Relaxed structures: Cmc21 Al4CO4(110) on R3m InSe(0001)

2 cells of Al4CO4(110) on 7 of InSe(0001), with [1-12] along [41-50]; the film is strained by +3.8% and +1.6% in the plane and −2.2% along its normal. The learned potential PET-MAD placed the film on the substrate, for up to three pairs of terminations. DFT then relaxed up to 6 Å on each side of the interface, with the rest of the substrate held and the rest of the film rigid, and the same atoms of each slab alone.

The interface (64 Al, 16 C, 42 In, 64 O and 42 Se atoms), relaxed in r2SCAN+rVV10:
228
Lattice="-2.011 10.4495 0 -8.044 -6.9663 0 0 0 57.6" pbc="T T F"
Se -8.039 -6.96 7.242
Se -6.028 -3.477 7.242
Se -8.039 0.006 7.242
Se -4.017 0.006 7.242
Se -6.028 3.489 7.242
Se -2.006 3.489 7.242
Se -4.017 6.972 7.242
In -8.039 -4.638 8.515
In -6.028 -1.155 8.515
In -2.006 -1.155 8.515
In -8.039 2.328 8.515
In -4.017 2.328 8.515
In -6.028 5.812 8.515
In -2.006 5.812 8.515
In -8.044 -4.644 11.311
In -6.033 -1.161 11.311
In -2.011 -1.161 11.311
In -8.044 2.322 11.311
In -4.022 2.322 11.311
In -6.033 5.805 11.311
In -2.011 5.805 11.311
Se -6.033 -3.483 12.581
Se -8.044 0 12.581
Se -4.022 0 12.581
Se 0 0 12.581
Se -6.033 3.483 12.581
Se -2.011 3.483 12.581
Se -4.022 6.966 12.581
Se -8.044 -4.644 15.686
Se -6.033 -1.161 15.686
Se -2.011 -1.161 15.686
Se -8.044 2.322 15.686
Se -4.022 2.322 15.686
Se -6.033 5.805 15.686
Se -2.011 5.805 15.686
In -8.044 -2.322 16.955
In -4.022 -2.322 16.955
In -6.033 1.161 16.955
In -2.011 1.161 16.955
In -8.044 4.644 16.955
In -4.022 4.644 16.955
In -2.011 8.127 16.955
In -8.044 -2.322 19.743
In -4.022 -2.322 19.743
In -6.033 1.161 19.743
In -2.011 1.161 19.743
In -8.044 4.644 19.743
In -4.022 4.644 19.743
In -2.011 8.127 19.743
Se -8.044 -4.644 21.014
Se -6.033 -1.161 21.014
Se -2.011 -1.161 21.014
Se -8.044 2.322 21.014
Se -4.022 2.322 21.014
Se -6.033 5.805 21.014
Se -2.011 5.805 21.014
Se -8.044 -2.322 24.118
Se -4.022 -2.322 24.118
Se -6.033 1.161 24.118
Se -2.011 1.161 24.118
Se -8.044 4.644 24.118
Se -4.022 4.644 24.118
Se -2.011 8.127 24.118
In -6.035 3.497 25.341
In -6.035 -3.482 25.37
In -8.046 0.003 25.387
In -4.017 -0.008 25.354
In -4.018 6.968 25.392
In -2.01 10.444 25.371
In -2.022 3.474 25.462
In -4.044 -0.136 28.117
In -6.042 3.659 28.081
In -6.017 -3.539 28.152
In -8.043 0.028 28.178
In -9.946 3.371 28.153
In -3.992 6.982 28.183
In -2.075 3.421 28.317
Se -5.953 1.301 29.224
Se -8.035 -2.311 29.361
Se -1.996 0.959 29.363
Se -4.031 -2.384 29.465
Se -8.058 4.635 29.488
Se -4.085 4.69 29.452
Se -1.976 8.089 29.522
O -2.083 3.197 31.242
O -6.097 -0.694 31.33
Al -5.693 0.903 31.863
Al -2.297 1.686 32.006
Al -1.641 4.653 32.019
Al -6.295 -2.066 32.331
O -6.988 1.91 32.357
O -2.964 5.656 32.385
O -5.978 -4.097 32.766
C -3.965 1.134 32.801
O -0.667 1.418 32.855
C -8.077 -2.33 33.015
O -1.864 -1.064 33.004
O -4.624 -2.016 33.068
Al -0.443 -0.267 33.449
Al -7.654 -4.163 33.46
Al -4.434 -3.707 33.483
Al -3.498 -0.666 33.474
Al -7.359 2.147 34.019
Al -3.363 5.706 34.062
Al -4.234 2.406 34.245
Al -8.299 -1.057 34.384
O -7.27 0.443 34.722
C -9.138 2.771 34.681
O -5.878 3.053 34.658
O -3.245 3.942 34.658
C -5.158 6.225 34.741
O -1.889 6.561 34.758
O -7.523 -4.524 35.225
O -3.516 -0.993 35.265
Al -5.696 4.567 35.655
Al -1.681 8.117 35.656
O -3.64 1.774 35.84
Al -8.961 4.302 35.828
Al -4.956 7.826 35.821
O -7.687 -1.694 35.952
Al -3.028 3.375 36.403
O -7.301 4.679 36.381
O -3.29 8.209 36.369
Al -7.059 -0.087 36.456
Al -7.811 -3.318 36.603
Al -3.792 0.189 36.603
O -8.58 0.76 37.02
O -4.551 4.185 37.012
C -5.486 -0.162 37.536
C -1.464 3.321 37.536
O -7.494 -5.897 37.583
O -6.263 -3.374 37.603
O -3.472 -2.413 37.583
O -2.24 0.109 37.603
Al -7.855 5.333 37.959
Al -3.833 8.816 37.959
Al -5.168 -2.014 38.142
Al -1.146 1.469 38.142
Al -8.874 0.88 38.772
Al -4.852 4.363 38.772
Al -5.702 1.101 38.955
Al -1.681 4.584 38.955
O -8.714 -0.856 39.33
O -7.367 1.765 39.311
O -4.692 2.628 39.33
O -3.345 5.248 39.311
C -6.64 4.939 39.378
C -2.618 8.422 39.378
O -5.062 -2.334 39.908
O -1.04 1.149 39.908
Al -7.218 3.308 40.302
Al -3.196 6.791 40.302
O -5.141 0.483 40.545
O -1.119 3.966 40.545
Al -6.478 6.483 40.482
Al -2.455 9.966 40.482
O -8.823 3.374 41.022
O -4.801 6.857 41.022
Al -8.553 -1.389 41.082
Al -4.531 2.094 41.082
Al -5.298 -1.122 41.257
Al -1.276 2.361 41.257
O -6.058 2.918 41.655
O -2.036 6.401 41.655
O -4.979 -3.719 42.231
C -6.994 -1.468 42.183
O -0.957 -0.236 42.231
C -2.972 2.015 42.183
O -7.77 -4.68 42.25
O -3.748 -1.196 42.25
Al -9.363 4.028 42.606
Al -5.34 7.511 42.606
Al -6.676 -3.32 42.789
Al -2.654 0.163 42.789
Al -6.359 3.058 43.419
Al -2.337 6.541 43.419
Al -7.21 -0.205 43.602
Al -3.188 3.278 43.602
O -8.874 0.46 43.958
O -6.2 1.322 43.977
C -8.148 3.633 44.025
O -4.852 3.943 43.958
O -2.178 4.805 43.977
C -4.126 7.117 44.025
O -6.569 -3.639 44.555
O -2.547 -0.156 44.555
Al -8.716 2.004 44.96
Al -4.694 5.487 44.96
Al -7.984 5.185 45.141
Al -3.962 8.668 45.141
O -6.66 -0.837 45.184
O -2.638 2.646 45.184
Al -6.046 0.759 45.74
Al -2.024 4.242 45.74
O -6.299 5.555 45.679
O -2.277 9.038 45.679
Al -6.795 -2.441 45.912
Al -2.773 1.042 45.912
O -7.554 1.61 46.307
O -3.533 5.093 46.307
C -8.496 -2.782 46.847
C -4.474 0.701 46.847
O -6.478 -4.996 46.886
O -5.24 -2.494 46.855
O -2.456 -1.513 46.886
O -1.218 0.989 46.855
Al -6.846 6.243 47.253
Al -2.825 9.726 47.253
Al -8.197 -4.63 47.526
Al -4.175 -1.147 47.526
Al -8.74 -1.378 48.079
Al -7.871 1.617 48.094
Al -4.718 2.105 48.079
Al -3.849 5.1 48.094
O -7.773 -0.063 48.534
O -3.751 3.42 48.534
O -6.364 2.57 48.606
O -2.342 6.054 48.606
C -9.649 2.289 48.678
C -5.627 5.772 48.678
O -8.105 -5.075 49.186
O -4.083 -1.592 49.186
Al -6.439 4.197 49.388
Al -2.417 7.68 49.388
Al -9.327 3.94 49.622
Al -5.305 7.423 49.622
O -7.807 4.112 50.374
O -3.785 7.595 50.374

The strained slab of Cmc21 Al4CO4(110) alone (64 Al, 16 C and 64 O atoms), relaxed in r2SCAN+rVV10:
144
Lattice="-2.011 10.4495 0 -8.044 -6.9663 0 0 0 33.6" pbc="T T F"
O -6.027 -0.417 7.201
O -2.005 3.066 7.201
Al -5.636 1.064 7.956
Al -1.614 4.547 7.956
Al -6.298 -1.751 8.199
Al -2.276 1.732 8.199
O -6.94 2.048 8.396
O -2.918 5.531 8.396
C -7.969 -2.345 8.899
C -3.947 1.138 8.899
O -5.895 -4.538 9.035
O -4.691 -2.064 8.967
O -1.873 -1.056 9.036
O -0.668 1.419 8.967
Al -7.543 -4.197 9.485
Al -4.47 -3.758 9.515
Al -3.521 -0.713 9.485
Al -0.448 -0.275 9.515
Al -7.361 2.193 10.06
Al -3.339 5.676 10.06
Al -8.264 -1.073 10.334
Al -4.242 2.41 10.334
O -7.244 0.439 10.695
C -9.142 2.756 10.734
O -5.874 3.059 10.729
O -3.222 3.922 10.695
C -5.12 6.239 10.735
O -1.852 6.542 10.728
O -7.582 -4.511 11.269
O -3.56 -1.027 11.269
Al -5.698 4.605 11.674
Al -1.676 8.088 11.674
Al -8.969 4.324 11.84
Al -4.947 7.807 11.84
O -7.667 -1.714 11.904
O -3.645 1.769 11.903
Al -7.052 -0.104 12.447
Al -3.03 3.379 12.447
O -7.307 4.714 12.388
O -3.285 8.197 12.388
Al -7.82 -3.314 12.627
Al -3.798 0.169 12.627
O -8.575 0.722 13.031
O -4.553 4.205 13.031
O -7.497 -5.898 13.602
O -6.265 -3.375 13.622
O -3.475 -2.415 13.602
C -5.489 -0.164 13.554
O -2.243 0.108 13.622
C -1.467 3.32 13.554
Al -7.858 5.332 13.978
Al -3.836 8.815 13.978
Al -5.171 -2.016 14.161
Al -1.149 1.467 14.161
Al -8.877 0.879 14.791
Al -4.855 4.362 14.791
Al -5.705 1.099 14.973
Al -1.683 4.582 14.973
O -8.717 -0.857 15.348
O -7.37 1.764 15.329
O -4.695 2.626 15.348
O -3.348 5.247 15.329
C -6.643 4.938 15.397
C -2.621 8.421 15.397
O -5.065 -2.335 15.926
O -1.043 1.148 15.926
Al -7.221 3.307 16.32
Al -3.199 6.79 16.32
Al -6.48 6.481 16.501
Al -2.458 9.964 16.501
O -5.144 0.482 16.564
O -1.122 3.965 16.564
O -8.825 3.373 17.041
O -4.803 6.856 17.041
Al -8.556 -1.391 17.101
Al -4.534 2.092 17.101
Al -5.301 -1.123 17.275
Al -1.279 2.36 17.275
O -6.061 2.917 17.674
O -2.039 6.4 17.674
O -4.982 -3.72 18.249
C -6.997 -1.469 18.201
O -0.96 -0.237 18.249
C -2.974 2.014 18.201
O -7.773 -4.681 18.269
O -3.751 -1.198 18.269
Al -9.365 4.026 18.625
Al -5.343 7.51 18.625
Al -6.678 -3.321 18.808
Al -2.656 0.162 18.808
Al -6.362 3.056 19.438
Al -2.34 6.539 19.438
Al -7.213 -0.206 19.621
Al -3.191 3.277 19.621
O -8.877 0.458 19.977
O -6.203 1.321 19.996
C -8.15 3.632 20.044
O -4.855 3.942 19.977
O -2.181 4.804 19.996
C -4.128 7.115 20.044
O -6.572 -3.641 20.573
O -2.55 -0.158 20.573
Al -8.718 2.003 20.978
Al -4.696 5.486 20.978
O -6.663 -0.838 21.203
O -2.641 2.645 21.203
Al -7.987 5.183 21.159
Al -3.965 8.666 21.159
O -6.302 5.553 21.698
O -2.28 9.037 21.698
Al -6.049 0.757 21.758
Al -2.027 4.24 21.758
Al -6.798 -2.443 21.93
Al -2.776 1.041 21.93
O -7.557 1.609 22.326
O -3.535 5.092 22.326
O -6.481 -4.998 22.904
C -8.498 -2.783 22.866
O -5.243 -2.496 22.874
O -2.459 -1.515 22.904
C -4.476 0.7 22.866
O -1.221 0.987 22.874
Al -6.849 6.241 23.271
Al -2.827 9.724 23.271
Al -8.2 -4.631 23.544
Al -4.178 -1.148 23.544
Al -8.743 -1.379 24.097
Al -7.873 1.615 24.112
Al -4.721 2.104 24.097
Al -3.852 5.099 24.112
O -7.776 -0.064 24.553
O -6.367 2.569 24.625
O -3.754 3.419 24.553
O -2.345 6.052 24.625
C -9.652 2.288 24.697
C -5.63 5.771 24.697
O -8.108 -5.076 25.204
O -4.086 -1.593 25.204
Al -6.442 4.195 25.406
Al -2.42 7.678 25.406
Al -9.33 3.939 25.64
Al -5.308 7.422 25.64
O -7.81 4.111 26.392
O -3.788 7.594 26.392
